Relaxed structures: Ba(110) on BeO(10−10) (wurtzite structure)

The metal film is strained to fit the substrate, and the learned potential PET-MAD placed it. DFT then relaxed the substrate's upper half and the film's two nearest planes, with the rest of the film rigid.

The strained film alone (24 Ba atoms), relaxed in r2SCAN+rVV10:
24
Lattice="0 4.3624 0 -24.1801 0 0 0 0 32.2861" pbc="T T F"
Ba -11.952 0.765 15.998
Ba -24.082 0.912 15.978
Ba -20.031 2.478 16.004
Ba -7.946 2.455 15.991
Ba -16.003 3.815 15.992
Ba -3.911 3.835 16.047
Ba -18.031 0.92 19.43
Ba -5.95 0.926 19.448
Ba -13.987 2.293 19.427
Ba -1.898 2.316 19.449
Ba -22.061 3.805 19.456
Ba -9.967 3.764 19.469
Ba -24.08 0.858 23.035
Ba -11.99 0.858 23.035
Ba -20.05 2.312 23.035
Ba -7.96 2.312 23.035
Ba -16.02 3.766 23.035
Ba -3.93 3.766 23.035
Ba -18.035 0.858 26.577
Ba -5.945 0.858 26.577
Ba -14.005 2.312 26.577
Ba -1.915 2.312 26.577
Ba -22.065 3.766 26.577
Ba -9.975 3.766 26.577

The substrate's slab alone (72 Be and 72 O atoms), relaxed in r2SCAN+rVV10:
144
Lattice="0 4.3624 0 -24.1801 0 0 0 0 32.2861" pbc="T T F"
O -21.494 2.053 5.5
O -18.808 2.053 5.5
O -16.121 2.053 5.5
O -13.435 2.053 5.5
O -10.748 2.053 5.5
O -8.061 2.053 5.5
O -5.374 2.053 5.5
O -2.688 2.053 5.5
O -0.001 2.053 5.5
Be -21.494 3.52 5.75
Be -18.807 3.52 5.75
Be -16.121 3.52 5.75
Be -13.434 3.52 5.75
Be -10.747 3.52 5.75
Be -8.06 3.52 5.75
Be -5.374 3.52 5.75
Be -2.687 3.52 5.75
Be -0.001 3.52 5.75
Be -22.838 1.495 6.079
Be -20.151 1.495 6.079
Be -17.464 1.495 6.079
Be -14.777 1.495 6.079
Be -12.091 1.495 6.079
Be -9.404 1.495 6.079
Be -6.717 1.495 6.079
Be -4.031 1.495 6.079
Be -1.344 1.495 6.079
O -22.838 4.211 6.15
O -20.151 4.211 6.15
O -17.464 4.211 6.15
O -14.778 4.211 6.15
O -12.091 4.211 6.15
O -9.404 4.211 6.15
O -6.718 4.211 6.15
O -4.031 4.211 6.15
O -1.344 4.211 6.15
Be -22.837 0.046 7.84
Be -20.151 0.046 7.84
Be -17.464 0.046 7.84
Be -14.777 0.046 7.84
Be -12.091 0.046 7.84
Be -9.404 0.046 7.84
Be -6.717 0.046 7.84
Be -4.03 0.046 7.84
Be -1.344 0.046 7.84
O -22.837 1.653 7.819
O -20.15 1.653 7.819
O -17.464 1.653 7.819
O -14.777 1.653 7.819
O -12.09 1.653 7.819
O -9.403 1.653 7.819
O -6.717 1.653 7.819
O -4.03 1.653 7.819
O -1.343 1.653 7.819
Be -21.494 2.186 8.544
Be -18.807 2.186 8.544
Be -16.12 2.186 8.544
Be -13.434 2.186 8.544
Be -10.747 2.186 8.544
Be -8.06 2.186 8.544
Be -5.373 2.186 8.544
Be -2.687 2.186 8.544
Be 0 2.186 8.544
O -21.494 3.834 8.544
O -18.807 3.834 8.544
O -16.12 3.834 8.544
O -13.434 3.834 8.544
O -10.747 3.834 8.544
O -8.06 3.834 8.544
O -5.373 3.834 8.544
O -2.687 3.834 8.544
O 0 3.834 8.544
Be -21.496 0.004 10.136
Be -18.809 0.004 10.136
Be -16.123 0.004 10.136
Be -13.436 0.004 10.136
Be -10.749 0.004 10.136
Be -8.063 0.004 10.136
Be -5.376 0.004 10.136
Be -2.689 0.004 10.136
Be -0.003 0.004 10.136
O -21.496 1.651 10.136
O -18.809 1.651 10.136
O -16.123 1.651 10.136
O -13.436 1.651 10.136
O -10.749 1.651 10.136
O -8.063 1.651 10.136
O -5.376 1.651 10.136
O -2.689 1.651 10.136
O -0.003 1.651 10.136
Be -22.84 2.225 10.828
Be -20.153 2.225 10.828
Be -17.466 2.225 10.828
Be -14.78 2.225 10.828
Be -12.093 2.225 10.828
Be -9.406 2.225 10.828
Be -6.72 2.225 10.828
Be -4.033 2.225 10.828
Be -1.346 2.225 10.828
O -22.84 3.831 10.845
O -20.153 3.831 10.845
O -17.466 3.831 10.845
O -14.78 3.831 10.845
O -12.093 3.831 10.845
O -9.406 3.831 10.845
O -6.719 3.831 10.845
O -4.033 3.831 10.845
O -1.346 3.831 10.845
O -22.84 2.026 12.523
O -20.154 2.026 12.523
O -17.467 2.026 12.523
O -14.781 2.026 12.523
O -12.094 2.026 12.523
O -9.407 2.026 12.523
O -6.72 2.026 12.523
O -4.034 2.026 12.523
O -1.347 2.026 12.523
Be -22.841 3.671 12.6
Be -20.154 3.671 12.6
Be -17.467 3.671 12.6
Be -14.781 3.671 12.6
Be -12.094 3.671 12.6
Be -9.407 3.671 12.6
Be -6.721 3.671 12.6
Be -4.034 3.671 12.6
Be -1.347 3.671 12.6
Be -21.497 1.335 12.916
Be -18.811 1.335 12.916
Be -16.124 1.335 12.916
Be -13.437 1.335 12.916
Be -10.751 1.335 12.916
Be -8.064 1.335 12.916
Be -5.377 1.335 12.916
Be -2.691 1.335 12.916
Be -0.004 1.335 12.916
O -21.497 4.232 13.166
O -18.811 4.232 13.166
O -16.124 4.232 13.166
O -13.437 4.232 13.166
O -10.751 4.232 13.166
O -8.064 4.232 13.166
O -5.377 4.232 13.166
O -2.691 4.232 13.166
O -0.004 4.232 13.166

The strained film alone (24 Ba atoms), relaxed in r2SCAN+rVV10:
24
Lattice="0 4.3624 0 -24.1801 0 0 0 0 32.2861" pbc="T T F"
Ba -24.097 0.617 15.368
Ba -12.007 0.617 15.368
Ba -20.067 2.072 15.368
Ba -7.977 2.072 15.368
Ba -16.037 3.526 15.368
Ba -3.947 3.526 15.368
Ba -18.04 0.637 18.828
Ba -5.95 0.637 18.828
Ba -14.01 2.091 18.828
Ba -1.92 2.091 18.828
Ba -22.07 3.545 18.828
Ba -9.98 3.545 18.828
Ba -24.086 0.64 22.416
Ba -11.995 0.64 22.416
Ba -20.056 2.094 22.416
Ba -7.965 2.094 22.416
Ba -16.025 3.548 22.416
Ba -3.935 3.548 22.416
Ba -18.04 0.64 25.958
Ba -5.95 0.64 25.958
Ba -14.01 2.094 25.958
Ba -1.92 2.094 25.958
Ba -22.07 3.548 25.958
Ba -9.98 3.548 25.958
